Relaxed structures: NbB2 on GaP(001)

The contact is strained to fit the semiconductor's face, in one or more orientations, and the learned potential PET-MAD chose the terminations. DFT then relaxed each cell, with the semiconductor's middle held.

A periodic cell with two interfaces (B72Ga40Nb45P45), relaxed in r2SCAN:
202
Lattice="3.8537 3.8537 0 -11.5612 7.7075 0 2.3542 1.4789 38.7163" pbc="T T T"
P 0 1.927 0.681
P -7.708 5.781 0.681
P -3.854 5.781 0.681
P 0 5.781 0.681
P -7.708 9.634 0.681
Ga -1.927 1.927 2.044
Ga 1.927 1.927 2.044
Ga -5.781 5.781 2.044
Ga -1.927 5.781 2.044
Ga -5.781 9.634 2.044
P -1.927 3.854 3.406
P 1.927 3.854 3.406
P -9.634 7.707 3.406
P -5.781 7.707 3.406
P -1.927 7.707 3.406
Ga -3.854 3.854 4.769
Ga 0 3.854 4.769
Ga 3.854 3.854 4.769
Ga -7.707 7.707 4.769
Ga -3.854 7.707 4.769
P 0 1.929 6.133
P -7.706 5.775 6.133
P -3.829 5.772 6.146
P -0.022 5.785 6.145
P -7.705 9.632 6.133
Ga -1.94 1.938 7.479
Ga 1.931 1.929 7.498
Ga -5.766 5.756 7.479
Ga -5.78 9.616 7.502
Ga -1.924 5.771 7.569
P 1.923 3.88 8.842
P -9.631 7.699 8.849
P -5.774 7.663 8.848
P -1.914 3.805 8.921
P -1.937 7.737 8.914
Ga 3.84 3.854 10.194
Ga -7.692 7.687 10.204
Ga -3.856 3.839 10.285
Ga 0.045 3.778 10.261
Ga -3.888 7.745 10.258
P -7.696 9.633 11.532
P 0.511 1.851 11.618
P -0.176 5.696 11.605
P -3.645 5.827 11.608
P -4.331 9.666 11.618
Nb 0.214 3.632 13.461
Nb 3.253 4.45 13.486
Nb -4.888 4.902 13.538
Nb -1.906 5.742 13.479
Nb 1.083 6.571 13.538
Nb -7.059 7.019 13.496
Nb -4.028 7.847 13.454
Nb -9.209 9.221 13.456
Nb -6.16 9.96 13.459
B 0.648 1.877 15.047
B -1.039 2.318 15.034
B 1.938 3.163 15.03
B -1.466 4.036 15.049
B 1.523 4.875 15.036
B -5.329 6.601 15.035
B -2.342 7.44 15.048
B -8.755 7.458 15.013
B -5.745 8.312 15.033
B -7.466 8.739 15.041
B -2.767 9.155 15.036
B -7.905 10.44 15.041
B -6.619 11.72 15.011
B -3.186 4.454 15.056
B -0.18 5.317 15.081
B -3.628 6.157 15.083
B -0.623 7.019 15.057
B -4.457 9.596 15.055
Nb 0.242 3.596 16.725
Nb 3.226 4.442 16.729
Nb -4.906 4.879 16.733
Nb -1.907 5.735 16.734
Nb 1.1 6.598 16.736
Nb -7.034 7.029 16.723
Nb -4.048 7.877 16.732
Nb -9.188 9.156 16.718
Nb -6.182 10.024 16.721
B 0.663 1.881 18.383
B -1.045 2.31 18.38
B 1.952 3.168 18.381
B -1.477 4.019 18.384
B -3.188 4.451 18.389
B 1.52 4.878 18.384
B -0.191 5.307 18.39
B -3.618 6.165 18.389
B -5.328 6.595 18.384
B -0.621 7.019 18.387
B -8.756 7.447 18.376
B -2.33 7.454 18.384
B -5.76 8.306 18.379
B -7.469 8.733 18.381
B -2.761 9.163 18.381
B -4.471 9.593 18.383
B -7.901 10.446 18.379
B -6.612 11.731 18.374
Nb 3.233 4.449 20.049
Nb -9.184 9.158 20.049
Nb -6.184 10.019 20.047
Nb 0.24 3.597 20.057
Nb -4.898 4.881 20.059
Nb -1.909 5.736 20.051
Nb 1.091 6.592 20.056
Nb -7.042 7.019 20.057
Nb -4.044 7.879 20.05
B 0.662 1.88 21.724
B 1.949 3.166 21.719
B -1.477 4.022 21.726
B -3.189 4.453 21.736
B 1.52 4.877 21.723
B -0.192 5.311 21.728
B -3.618 6.161 21.732
B 2.805 6.166 21.729
B -5.327 6.594 21.725
B -0.62 7.017 21.73
B -2.332 7.449 21.728
B -5.755 8.304 21.728
B -7.467 8.736 21.724
B -2.759 9.157 21.73
B -4.47 9.591 21.723
B -7.9 10.443 21.722
B -4.9 11.3 21.718
B -6.614 11.731 21.72
Nb 0.237 3.599 23.384
Nb 3.239 4.458 23.376
Nb -1.912 5.731 23.397
Nb 1.084 6.582 23.384
Nb -7.043 7.015 23.381
Nb -4.037 7.884 23.385
Nb -1.042 8.738 23.389
Nb -9.185 9.158 23.376
Nb -6.187 10.012 23.377
B 1.958 3.18 25.03
B -4.911 11.29 25.028
B 0.675 1.893 25.064
B -1.481 4.006 25.058
B -3.199 4.448 25.097
B 1.516 4.88 25.075
B -0.196 5.295 25.077
B -3.607 6.167 25.096
B 2.815 6.171 25.078
B -5.325 6.61 25.056
B -0.625 7.015 25.07
B -2.326 7.456 25.069
B -5.765 8.296 25.075
B -7.481 8.721 25.059
B -2.756 9.176 25.08
B -4.465 9.587 25.075
B -7.9 10.443 25.053
B -6.613 11.732 25.054
Nb 3.215 4.439 26.578
Nb -1.848 5.709 26.647
Nb 1.094 6.609 26.616
Nb -4.043 7.859 26.618
Nb -9.184 9.162 26.625
Nb -6.163 10.026 26.57
Nb 0.269 3.579 26.657
Nb -7.079 7.04 26.655
Nb -1.107 8.764 26.651
P 2.287 3.183 28.495
P -1.546 3.88 28.488
P -5.287 6.742 28.486
P -5.285 11.284 28.5
P -1.5 7.238 28.569
Ga 0.377 3.439 29.844
Ga -7.214 7.221 29.834
Ga -7.28 11.117 29.812
Ga 0.438 7.243 29.897
Ga -3.435 7.272 29.898
P -3.425 5.33 31.243
P 0.463 5.325 31.246
P 4.248 5.342 31.184
P -7.247 9.175 31.176
P -3.458 9.192 31.245
Ga -9.205 9.186 32.542
Ga -1.489 5.334 32.587
Ga 2.371 5.327 32.603
Ga -5.37 9.193 32.599
Ga -1.508 9.184 32.587
P 2.354 3.406 33.948
P -5.353 7.259 33.948
P -1.499 7.259 33.948
P 2.354 7.259 33.948
P -5.353 11.113 33.948
Ga 0.427 3.406 35.31
Ga -3.426 7.259 35.31
Ga 0.427 7.259 35.31
Ga -7.28 11.113 35.31
Ga -3.426 11.113 35.31
P -3.426 5.333 36.673
P 0.427 5.333 36.673
P 4.281 5.333 36.673
P -7.28 9.186 36.673
P -3.426 9.186 36.673
Ga -1.499 5.333 38.035
Ga 2.354 5.333 38.035
Ga -9.207 9.186 38.035
Ga -5.353 9.186 38.035
Ga -1.499 9.186 38.035

A periodic cell with two interfaces (B40Ga24Nb25P27), relaxed in r2SCAN:
116
Lattice="3.8537 3.8537 0 -7.7075 3.8537 0 -1.9055 1.9044 38.3053" pbc="T T T"
P 0 1.927 0.681
P -3.854 5.781 0.681
P 0 5.781 0.681
Ga -1.927 1.927 2.044
Ga -5.781 5.781 2.044
Ga -1.927 5.781 2.044
P -5.781 3.854 3.406
P -1.927 3.854 3.406
P 1.927 3.854 3.406
Ga -3.854 3.854 4.769
Ga 0 3.854 4.769
Ga -3.854 7.707 4.769
P -0.013 1.926 6.134
P -3.84 5.781 6.134
P 0.002 5.78 6.151
Ga -1.927 1.909 7.531
Ga -5.781 5.779 7.465
Ga -1.923 5.793 7.529
P 1.94 3.798 8.879
P -5.791 3.903 8.877
P -1.924 3.852 8.878
Ga 0.014 3.816 10.24
Ga -3.865 3.886 10.235
Ga -3.851 7.7 10.263
P 0.005 5.781 11.544
P -0.441 1.892 11.633
P -3.401 5.798 11.633
Nb -2.268 2.233 13.447
Nb -1.571 5.444 13.446
Nb -3.848 7.694 13.436
Nb 0.747 3.074 13.481
Nb -4.583 4.601 13.478
B -1.01 3.602 14.928
B -2.829 4.074 14.928
B 2.089 4.365 14.945
B -6.405 5.126 14.922
B -5.14 6.403 14.922
B -2.074 7.165 14.943
B -0.495 1.784 14.985
B -4.101 2.812 14.961
B 0.262 4.864 14.96
B -3.343 5.892 14.984
Nb -2.304 2.303 16.602
Nb 0.796 3.077 16.605
Nb -4.634 4.599 16.605
Nb -1.534 5.372 16.602
Nb -3.846 7.691 16.598
B -0.509 1.779 18.226
B -4.101 2.819 18.222
B -1.018 3.584 18.21
B -2.82 4.091 18.21
B 2.069 4.354 18.221
B 0.263 4.856 18.222
B -6.411 5.126 18.214
B -3.328 5.896 18.226
B -5.134 6.403 18.214
B -2.053 7.174 18.22
Nb -2.309 2.299 19.846
Nb -1.529 5.375 19.847
Nb 0.778 3.067 19.85
Nb -4.616 4.607 19.85
Nb -3.846 7.691 19.851
B -0.511 1.778 21.479
B -4.1 2.812 21.486
B -1.01 3.578 21.476
B -2.827 4.096 21.476
B 2.068 4.355 21.473
B 0.262 4.862 21.486
B -6.41 5.125 21.48
B -3.326 5.896 21.478
B -5.135 6.403 21.48
B -2.052 7.173 21.472
Nb -2.313 2.292 23.091
Nb -4.608 4.621 23.091
Nb -1.524 5.382 23.09
Nb -6.936 6.907 23.092
Nb -3.846 7.691 23.105
B -1.016 3.58 24.734
B -2.822 4.093 24.735
B -8.23 5.613 24.749
B -3.314 5.915 24.748
B -2.051 7.194 24.712
B -5.64 8.188 24.713
B -4.078 2.812 24.774
B 0.241 4.861 24.774
B -6.409 5.129 24.773
B -5.136 6.4 24.772
Nb -2.232 2.26 26.246
Nb -4.608 4.579 26.217
Nb -1.602 5.413 26.244
Nb -6.938 6.951 26.219
Nb -3.844 7.689 26.264
P -1.901 3.834 28.148
P -1.938 7.247 28.059
P -5.738 8.131 28.058
Ga -3.866 3.841 29.445
Ga -3.837 7.686 29.424
Ga 0.056 3.82 29.452
P -7.639 5.746 30.805
P -3.882 5.769 30.802
P 0.021 5.759 30.808
Ga -1.892 1.905 32.157
Ga -5.759 5.758 32.2
Ga -1.921 5.758 32.156
P -5.759 3.831 33.537
P -1.906 3.831 33.537
P -5.759 7.685 33.537
Ga -3.832 3.831 34.899
Ga 0.021 3.831 34.899
Ga -3.832 7.685 34.899
P -7.686 5.758 36.262
P -3.832 5.758 36.262
P 0.021 5.758 36.262
Ga -1.905 1.904 37.624
Ga -5.759 5.758 37.624
Ga -1.905 5.758 37.624
